Relaxed structures from a DFT study of the etch step CH3F(g) → CH3 (on 1 O) + F (on 1 Hf) (CH3F breaking its C-F bond) on bare amorphous HfO2

They can include metastable forms and reference structures, such as a clean host or a free molecule. Learned potentials proposed many of the starting structures, and made any amorphous part.

A slab (CFH9Hf28O59), relaxed in r2SCAN+rVV10 with the first 49 atoms held:
98
Lattice="11.0452 0 0 -0.3012 10.8186 0 0 0 25" pbc="T T F"
H 3.936 6.808 6
O 4.147 7.473 6.655
H 0.503 1.544 7.021
H 2.618 3.776 7.005
O 1.034 0.885 7.479
O 1.971 3.436 7.627
H 6.892 8.544 7.691
O 1.544 9.102 7.87
O 9.528 8.735 8.066
Hf 3.057 7.979 8.209
H 4.377 10.627 8.22
O 2.018 6.307 8.3
O 4.565 9.685 8.312
O 6.901 8.257 8.61
Hf -0.088 9.996 8.559
O 10.165 4.413 8.75
Hf 2.333 1.742 8.914
O 4.261 1.958 8.916
Hf 1.026 4.792 8.981
H 6.879 6.044 8.958
O 9.872 0.572 9.287
O 6.962 5.309 9.578
O 7.571 2.533 9.751
Hf 8.725 8.243 9.782
O 1.72 0.124 9.932
Hf 5.617 9.168 10.042
O 1.548 3.061 10.13
Hf 8.717 4.309 10.109
O 3.958 7.954 10.117
Hf 5.618 2.347 10.356
O 9.403 6.454 10.389
O 10.53 9.066 10.431
O 5.564 0.263 10.567
Hf 8.797 1.012 10.78
O 7.66 9.826 10.836
O 0.983 5.385 10.872
O 5.046 4.194 10.951
O 6.887 7.56 10.973
O 9.74 2.813 11.216
Hf 6.206 5.764 11.69
O 1.466 8.172 11.661
Hf 0.733 10.249 11.7
Hf -0.152 6.857 11.828
Hf 0.517 3.438 11.92
O 7.726 4.499 11.956
O 4.279 2.079 12.061
O 6.846 1.814 12.203
Hf 3.387 7.977 12.179
O 5.192 9.052 12.168
O 9.949 0.186 12.29
O 4.152 6.131 12.332
O 0.995 1.499 12.38
O 2.825 10.185 12.502
Hf 5.109 0.283 12.63
O 10.301 5.054 12.604
Hf 3.988 3.958 12.733
O 9.421 8.084 12.847
Hf 7.38 8.724 12.75
O 2.014 4.151 13.166
O 6.755 6.896 13.414
Hf 7.423 3.097 13.643
O 5.738 4.432 13.635
O 6.664 10.444 13.577
O 0.475 9.926 13.765
O 0.495 6.82 13.927
Hf 10.75 1.041 14.031
O -0.07 3.132 14.186
O 3.055 8.127 14.273
O 8.752 1.662 14.407
O 4.442 0.281 14.508
O 3.783 2.913 14.547
Hf 10.339 5.128 14.59
O 8.361 4.7 14.7
Hf 10.239 8.573 14.799
O 7.915 8.668 14.943
Hf 2.317 10.172 14.891
Hf 1.915 3.325 15.036
O 1.541 1.275 15.124
O 6.284 2.479 15.197
Hf 7.54 6.524 15.202
Hf 7.635 10.782 15.27
O 3.361 5.255 15.419
Hf 2 6.808 15.355
O 9.669 10.449 15.447
O 9.549 6.778 15.635
Hf 5.059 4.169 15.771
O 0.876 4.966 15.845
O 0.979 8.524 15.897
Hf 4.909 1.078 16.307
O 6.226 5.724 16.348
O 6.621 0.142 16.69
O 3.101 10.612 16.674
O 4.475 2.862 17.131
F 2.709 7.06 17.449
H 2.617 9.026 18.026
C 2.355 8.058 18.448
H 1.288 7.953 18.611
H 2.943 7.783 19.318

A slab (CFH9Hf28O59), relaxed in r2SCAN+rVV10 with the first 49 atoms held:
98
Lattice="11.0452 0 0 -0.3012 10.8186 0 0 0 25" pbc="T T F"
H 3.936 6.808 6
O 4.147 7.473 6.655
H 0.503 1.544 7.021
H 2.618 3.776 7.005
O 1.034 0.885 7.479
O 1.971 3.436 7.627
H 6.892 8.544 7.691
O 1.544 9.102 7.87
O 9.528 8.735 8.066
Hf 3.057 7.979 8.209
H 4.377 10.627 8.22
O 2.018 6.307 8.3
O 4.565 9.685 8.312
O 6.901 8.257 8.61
Hf -0.088 9.996 8.559
O 10.165 4.413 8.75
Hf 2.333 1.742 8.914
O 4.261 1.958 8.916
Hf 1.026 4.792 8.981
H 6.879 6.044 8.958
O 9.872 0.572 9.287
O 6.962 5.309 9.578
O 7.571 2.533 9.751
Hf 8.725 8.243 9.782
O 1.72 0.124 9.932
Hf 5.617 9.168 10.042
O 1.548 3.061 10.13
Hf 8.717 4.309 10.109
O 3.958 7.954 10.117
Hf 5.618 2.347 10.356
O 9.403 6.454 10.389
O 10.53 9.066 10.431
O 5.564 0.263 10.567
Hf 8.797 1.012 10.78
O 7.66 9.826 10.836
O 0.983 5.385 10.872
O 5.046 4.194 10.951
O 6.887 7.56 10.973
O 9.74 2.813 11.216
Hf 6.206 5.764 11.69
O 1.466 8.172 11.661
Hf 0.733 10.249 11.7
Hf -0.152 6.857 11.828
Hf 0.517 3.438 11.92
O 7.726 4.499 11.956
O 4.279 2.079 12.061
O 6.846 1.814 12.203
Hf 3.387 7.977 12.179
O 5.192 9.052 12.168
O 9.95 0.173 12.289
O 4.137 6.124 12.342
O 0.987 1.495 12.377
O 2.828 10.194 12.5
Hf 5.119 0.282 12.626
O 10.292 5.044 12.586
Hf 3.97 3.952 12.744
Hf 7.38 8.72 12.75
O 9.417 8.081 12.849
O 2 4.16 13.199
O 6.746 6.896 13.416
O 6.665 10.437 13.58
Hf 7.406 3.092 13.652
O 5.718 4.431 13.654
O 0.485 9.899 13.773
O 0.484 6.832 13.883
Hf 10.746 1.027 14.024
O -0.084 3.117 14.213
O 3.06 8.145 14.255
O 8.749 1.652 14.403
O 4.449 0.317 14.499
O 3.746 2.974 14.612
Hf 10.318 5.118 14.564
O 8.345 4.688 14.7
Hf 10.242 8.561 14.801
O 7.927 8.664 14.94
Hf 2.351 10.181 14.879
O 1.538 1.239 15.097
Hf 1.867 3.291 15.12
O 6.271 2.459 15.186
Hf 7.539 6.519 15.202
Hf 1.971 6.799 15.283
Hf 7.649 10.77 15.269
O 9.683 10.44 15.454
O 3.386 5.349 15.622
O 9.546 6.766 15.613
Hf 5.048 4.191 15.82
O 0.857 5.025 15.785
O 0.999 8.441 15.934
Hf 4.958 1.082 16.312
O 6.259 5.716 16.374
O 6.651 0.125 16.698
O 3.111 10.646 16.657
O 4.583 2.846 17.191
F 1.568 3.015 17.331
H 1.922 1.038 17.749
C 1.774 1.961 18.303
H 0.877 1.966 18.915
H 2.665 2.251 18.851

A slab (CFH9Hf28O59), relaxed in r2SCAN+rVV10 with the first 49 atoms held:
98
Lattice="11.0452 0 0 -0.3012 10.8186 0 0 0 25" pbc="T T F"
H 3.936 6.808 6
O 4.147 7.473 6.655
H 0.503 1.544 7.021
H 2.618 3.776 7.005
O 1.034 0.885 7.479
O 1.971 3.436 7.627
H 6.892 8.544 7.691
O 1.544 9.102 7.87
O 9.528 8.735 8.066
Hf 3.057 7.979 8.209
H 4.377 10.627 8.22
O 2.018 6.307 8.3
O 4.565 9.685 8.312
O 6.901 8.257 8.61
Hf -0.088 9.996 8.559
O 10.165 4.413 8.75
Hf 2.333 1.742 8.914
O 4.261 1.958 8.916
Hf 1.026 4.792 8.981
H 6.879 6.044 8.958
O 9.872 0.572 9.287
O 6.962 5.309 9.578
O 7.571 2.533 9.751
Hf 8.725 8.243 9.782
O 1.72 0.124 9.932
Hf 5.617 9.168 10.042
O 1.548 3.061 10.13
Hf 8.717 4.309 10.109
O 3.958 7.954 10.117
Hf 5.618 2.347 10.356
O 9.403 6.454 10.389
O 10.53 9.066 10.431
O 5.564 0.263 10.567
Hf 8.797 1.012 10.78
O 7.66 9.826 10.836
O 0.983 5.385 10.872
O 5.046 4.194 10.951
O 6.887 7.56 10.973
O 9.74 2.813 11.216
Hf 6.206 5.764 11.69
O 1.466 8.172 11.661
Hf 0.733 10.249 11.7
Hf -0.152 6.857 11.828
Hf 0.517 3.438 11.92
O 7.726 4.499 11.956
O 4.279 2.079 12.061
O 6.846 1.814 12.203
Hf 3.387 7.977 12.179
O 5.192 9.052 12.168
O 9.949 0.187 12.288
O 4.152 6.129 12.331
O 0.996 1.501 12.38
O 2.829 10.182 12.485
Hf 5.094 0.277 12.632
O 10.299 5.054 12.604
Hf 3.986 3.959 12.726
Hf 7.378 8.727 12.75
O 9.421 8.086 12.849
O 2.013 4.156 13.168
O 6.757 6.895 13.413
Hf 7.427 3.094 13.637
O 5.737 4.431 13.63
O 6.66 10.444 13.577
O 0.475 9.932 13.766
O 0.497 6.815 13.925
Hf 10.748 1.04 14.029
O -0.072 3.132 14.182
O 3.06 8.126 14.277
O 8.752 1.663 14.406
O 4.437 0.277 14.515
O 3.781 2.922 14.548
Hf 10.337 5.128 14.59
O 8.357 4.702 14.703
Hf 10.242 8.578 14.8
O 7.908 8.668 14.945
Hf 2.31 10.171 14.929
Hf 1.909 3.322 15.034
O 1.536 1.279 15.128
O 6.288 2.475 15.193
Hf 7.542 6.531 15.201
Hf 7.628 10.784 15.27
Hf 1.994 6.815 15.354
O 9.663 10.45 15.444
O 3.371 5.27 15.451
O 9.55 6.78 15.63
Hf 5.07 4.163 15.753
O 0.876 4.96 15.846
O 0.982 8.53 15.887
Hf 4.903 1.077 16.316
O 6.218 5.739 16.353
O 6.614 0.136 16.691
O 3.089 10.644 16.687
O 4.485 2.88 17.134
F 2.608 7.078 17.492
H 4.539 6.507 17.84
H 3.262 5.333 18.329
C 3.567 6.376 18.308
H 3.502 6.848 19.284
